Relaxed structures: I4/m Nb5Te4(110) on P-62m TaN(11-20)

4 cells of Nb5Te4(110) on 4 of TaN(11-20), with [1-13] along [1-100]; the film is strained by −0.3% and −2.7% in the plane and +1.3% along its normal. The learned potential PET-MAD placed the film on the substrate, for up to three pairs of terminations. DFT then relaxed up to 6 Å on each side of the interface, with the rest of the substrate held and the rest of the film rigid, and the same atoms of each slab alone.

The interface (60 N, 40 Nb, 60 Ta and 32 Te atoms), relaxed in r2SCAN+rVV10:
192
Lattice="0 8.9941 0 -11.6199 0 0 0 0 40.32" pbc="T T F"
Ta -8.714 0.013 7.11
Ta -5.809 0.013 7.11
Ta -2.904 0.013 7.11
Ta 0.001 0.013 7.11
N -11.618 4.512 7.365
N -8.713 4.512 7.365
N -5.808 4.512 7.365
N -2.903 4.512 7.365
Ta -10.165 2.999 7.465
Ta -7.26 2.999 7.465
Ta -4.355 2.999 7.465
Ta -1.45 2.999 7.465
Ta -10.168 6.022 7.457
Ta -7.263 6.022 7.457
Ta -4.358 6.022 7.457
Ta -1.453 6.022 7.457
N -11.617 1.608 8.305
N -8.712 1.608 8.305
N -5.807 1.608 8.305
N -2.902 1.608 8.305
N -8.715 7.407 8.3
N -5.81 7.407 8.3
N -2.905 7.407 8.3
N 0 7.407 8.3
Ta -8.715 4.498 9.742
Ta -5.81 4.498 9.742
Ta -2.905 4.498 9.742
Ta 0 4.498 9.742
Ta -10.165 1.494 9.904
Ta -7.26 1.494 9.904
Ta -4.355 1.494 9.904
Ta -1.45 1.494 9.904
Ta -10.165 7.506 9.904
Ta -7.26 7.506 9.904
Ta -4.355 7.506 9.904
Ta -1.45 7.506 9.904
N -11.619 0.003 10.466
N -8.714 0.003 10.466
N -5.809 0.003 10.466
N -2.904 0.003 10.466
N -11.618 6.211 10.848
N -8.713 6.211 10.848
N -5.808 6.211 10.848
N -2.903 6.211 10.848
N -8.714 2.785 10.851
N -5.809 2.785 10.851
N -2.905 2.785 10.851
N 0.001 2.785 10.851
Ta -8.715 0 12.464
Ta -5.81 0 12.464
Ta -2.905 0 12.464
Ta 0 0 12.464
Ta -10.167 2.998 12.464
Ta -7.262 2.998 12.464
Ta -4.357 2.998 12.464
Ta -1.452 2.998 12.464
Ta -10.167 5.996 12.464
Ta -7.262 5.996 12.464
Ta -4.357 5.996 12.464
Ta -1.452 5.996 12.464
N -8.715 4.497 13.021
N -5.81 4.497 13.021
N -2.905 4.497 13.021
N 0 4.497 13.021
N -8.715 1.766 13.484
N -5.81 1.766 13.484
N -2.905 1.766 13.484
N 0 1.766 13.484
N -8.715 7.228 13.484
N -5.81 7.228 13.484
N -2.905 7.228 13.484
N 0 7.228 13.484
Ta -10.166 1.508 15.068
Ta -7.266 1.497 15.069
Ta -4.356 1.498 15.057
Ta -1.45 1.511 15.061
Ta -8.715 4.484 15.059
Ta -5.811 4.474 15.062
Ta -2.904 4.512 15.068
Ta -0.001 4.518 15.063
Ta -10.166 7.483 15.075
Ta -7.267 7.48 15.064
Ta -4.359 7.498 15.05
Ta -1.449 7.501 15.065
N -11.61 0 15.64
N -5.818 0 15.612
N -2.9 0.004 15.621
N -8.722 8.99 15.648
N -2.913 2.732 16.035
N -5.808 6.245 16.021
N -8.711 2.737 16.087
N -5.8 2.705 16.078
N 0 2.761 16.056
N -8.716 6.231 16.068
N -2.912 6.293 16.061
N -0.001 6.269 16.101
Ta -5.815 0.009 17.649
Ta -4.377 6.003 17.629
Ta -8.7 0 17.706
Ta -2.911 0.017 17.668
Ta -1.479 2.948 17.651
Ta -10.173 2.985 17.671
Ta -7.242 2.996 17.682
Ta -4.339 2.973 17.675
Ta -10.156 6.025 17.71
Ta -7.259 6.01 17.659
Ta -1.464 6.017 17.672
Ta -0.009 8.941 17.694
N -2.917 4.498 18.107
N -5.772 4.499 18.187
N -8.687 4.423 18.389
N -0.038 4.573 18.352
N -0.02 1.709 18.49
N -2.881 1.786 18.539
N -8.673 7.213 18.54
N -5.83 7.195 18.451
N -8.741 1.868 18.622
N -5.772 1.753 18.702
N -11.602 7.149 18.727
N -2.958 7.258 18.693
Nb -0.155 5.726 20.45
Nb -8.638 3.169 20.453
Nb -5.984 1.228 20.716
Nb -2.871 7.619 20.773
Te -8.623 0.4 20.907
Te -11.391 2.919 20.872
Te -2.766 4.871 20.865
Te -5.617 7.448 20.859
Te -3.257 1.384 21.525
Te -6.133 3.841 21.534
Te -9.086 5.896 21.485
Te -0.322 8.281 21.593
Nb -10.429 1.248 22.878
Nb -1.656 3.34 22.883
Nb -4.593 5.758 22.869
Nb -7.455 7.853 22.873
Nb -7.58 1.833 23.263
Nb -10.476 4.085 23.318
Nb -1.753 6.287 23.261
Nb -4.675 8.578 23.352
Nb -4.799 2.418 23.731
Nb -7.714 4.708 23.722
Nb -10.595 6.909 23.729
Nb -1.889 0.21 23.765
Te -3.277 4.383 24.945
Te -9.079 8.877 24.948
Te -0.374 2.122 25.043
Te -6.186 6.609 25.03
Nb -6.396 0.353 25.574
Nb -9.301 2.601 25.574
Nb -0.586 4.85 25.574
Nb -3.491 7.098 25.574
Te -3.643 0.915 25.828
Te -6.548 3.163 25.828
Te -9.453 5.412 25.828
Te -0.738 7.66 25.828
Te -10.049 1.673 28.087
Te -1.334 3.921 28.087
Te -4.239 6.17 28.087
Te -7.144 8.418 28.087
Nb -7.3 2.236 28.34
Nb -10.204 4.484 28.34
Nb -1.49 6.733 28.34
Nb -4.394 8.981 28.34
Te -1.7 0.46 28.919
Te -4.605 2.709 28.919
Te -7.51 4.957 28.919
Te -10.415 7.206 28.919
Nb -8.901 0.161 30.188
Nb -0.186 2.409 30.188
Nb -3.091 4.658 30.188
Nb -5.996 6.906 30.188
Nb -6.092 0.794 30.548
Nb -8.997 3.042 30.548
Nb -0.282 5.291 30.548
Nb -3.187 7.539 30.548
Nb -3.289 1.408 31.101
Nb -6.194 3.656 31.101
Nb -9.099 5.905 31.101
Nb -0.384 8.153 31.101
Te -10.489 1.108 32.408
Te -1.774 3.357 32.408
Te -4.679 5.605 32.408
Te -7.584 7.854 32.408
Nb -7.757 1.637 32.549
Nb -10.662 3.886 32.549
Nb -1.947 6.134 32.549
Nb -4.852 8.383 32.549
Te -5.075 2.098 33.285
Te -7.98 4.346 33.285
Te -10.885 6.595 33.285
Te -2.17 8.843 33.285

The strained slab of I4/m Nb5Te4(110) alone (40 Nb and 32 Te atoms), relaxed in r2SCAN+rVV10:
72
Lattice="0 8.9941 0 -11.6199 0 0 0 0 26.88" pbc="T T F"
Te -0.013 2.603 6.895
Te -5.823 7.1 6.895
Te -8.58 0.547 7.246
Te -2.77 5.044 7.246
Nb -5.808 0.725 7.905
Nb -9.096 3.262 7.898
Nb -11.618 5.222 7.905
Nb -3.286 7.759 7.898
Te -6.209 3.616 8.063
Te -0.399 8.113 8.063
Te -3.181 1.505 8.256
Te -8.991 6.002 8.256
Nb -10.571 1.343 9.293
Nb -1.439 3.399 9.323
Nb -4.761 5.84 9.293
Nb -7.249 7.896 9.323
Nb -7.651 1.786 9.875
Nb -1.841 6.283 9.876
Nb -10.454 4.066 10.065
Nb -4.644 8.563 10.065
Nb -1.826 0.08 10.355
Nb -4.956 2.402 10.362
Nb -7.636 4.577 10.355
Nb -10.766 6.899 10.362
Te -3.289 4.377 11.404
Te -9.099 8.873 11.404
Te -0.384 2.104 11.615
Te -6.194 6.601 11.615
Nb -6.421 0.319 12.236
Nb -9.326 2.568 12.236
Nb -0.611 4.816 12.236
Nb -3.516 7.065 12.236
Te -3.668 0.881 12.49
Te -6.573 3.13 12.49
Te -9.478 5.378 12.49
Te -0.763 7.627 12.49
Te -10.073 1.639 14.749
Te -1.359 3.888 14.749
Te -4.264 6.136 14.749
Te -7.168 8.385 14.749
Nb -7.324 2.202 15.002
Nb -10.229 4.45 15.002
Nb -1.514 6.699 15.002
Nb -4.42 8.947 15.002
Te -1.725 0.427 15.581
Te -4.63 2.675 15.581
Te -7.535 4.924 15.581
Te -10.44 7.172 15.581
Nb -8.926 0.127 16.85
Nb -0.211 2.375 16.85
Nb -3.116 4.624 16.85
Nb -6.021 6.872 16.85
Nb -6.117 0.76 17.21
Nb -9.022 3.009 17.21
Nb -0.307 5.257 17.21
Nb -3.212 7.506 17.21
Nb -3.314 1.374 17.764
Nb -6.219 3.623 17.764
Nb -9.124 5.871 17.764
Nb -0.409 8.12 17.764
Te -10.514 1.075 19.071
Te -1.799 3.323 19.071
Te -4.704 5.572 19.071
Te -7.609 7.82 19.071
Nb -7.782 1.604 19.211
Nb -10.687 3.852 19.211
Nb -1.972 6.101 19.211
Nb -4.877 8.349 19.211
Te -5.1 2.064 19.948
Te -8.005 4.313 19.948
Te -10.91 6.561 19.948
Te -2.195 8.81 19.948
